Relaxed point defects in TiAl3 (I4/mmm)

Each is one defect in a periodic cell, named by the atoms that it adds and removes. Nearby atoms may have rearranged, and its site needn't be the most stable one. Unless it was free, the lattice is the bulk crystal's, which may come from another functional.

One interstitial C atom (Al48CTi16), relaxed in r2SCAN with the lattice free:
65
Lattice="7.6552 7.7018 0 -7.6552 0 -8.5462 -15.3104 15.4036 -17.0924" pbc="T T T"
Al -21.061 15.411 -23.551
Al -17.234 19.262 -23.527
Al -15.33 21.152 -23.541
Al -19.071 15.411 -21.384
Al -15.348 19.226 -21.384
Ti -13.406 21.098 -21.384
Al -17.234 11.56 -19.242
Al -15.327 13.492 -19.24
Al -13.406 15.411 -19.24
Al -11.486 17.33 -19.24
Al -13.406 19.237 -19.235
Al -11.482 21.152 -19.228
Al -13.406 9.647 -17.103
Ti -15.326 11.56 -17.111
Al -13.406 13.473 -17.12
Ti -11.502 15.411 -17.09
Al -9.579 17.332 -17.111
Ti -11.486 19.262 -17.111
Al -13.406 7.709 -14.982
Al -11.486 9.628 -14.982
Al -13.406 11.535 -14.987
Al -9.579 11.56 -14.98
Al -11.482 13.45 -14.994
Al -7.671 13.492 -14.982
Al -9.582 15.411 -14.981
Al -7.671 17.33 -14.982
Al -11.488 7.709 -12.838
Al -7.741 7.709 -12.838
Ti -9.571 9.636 -12.838
Ti -5.751 9.724 -12.838
Al -11.465 11.525 -12.838
Al -7.693 11.595 -12.838
Ti -9.586 13.484 -12.838
Ti -5.751 13.484 -12.838
Al -7.669 15.411 -12.838
Ti -5.751 17.338 -12.838
Al -9.579 3.858 -10.695
Al -7.675 5.748 -10.681
Al -9.575 7.709 -10.695
Al -5.751 7.709 -10.671
Al -7.675 9.67 -10.681
Al -3.827 9.67 -10.681
Al -5.751 11.585 -10.689
Al -3.831 13.492 -10.694
Ti -7.671 3.858 -8.565
Al -5.751 5.771 -8.556
Ti -7.656 7.709 -8.586
Ti -3.846 7.709 -8.586
Al -1.923 9.631 -8.565
Ti -3.831 11.56 -8.565
Al -1.923 13.489 -8.565
Ti 0 7.709 -8.544
Al -3.827 1.968 -6.448
Al -5.751 3.883 -6.441
Al -3.831 5.79 -6.436
Al -1.92 7.709 -6.435
Al -0.02 9.67 -6.448
Ti -1.931 1.934 -4.292
Al -3.809 3.893 -4.292
Ti -1.916 5.782 -4.292
C 1.904 7.709 -4.292
Al -0.016 1.926 -2.148
Al 5.728 7.709 -2.149
Al 1.904 1.945 -0.027
Al 5.732 5.787 -0.019
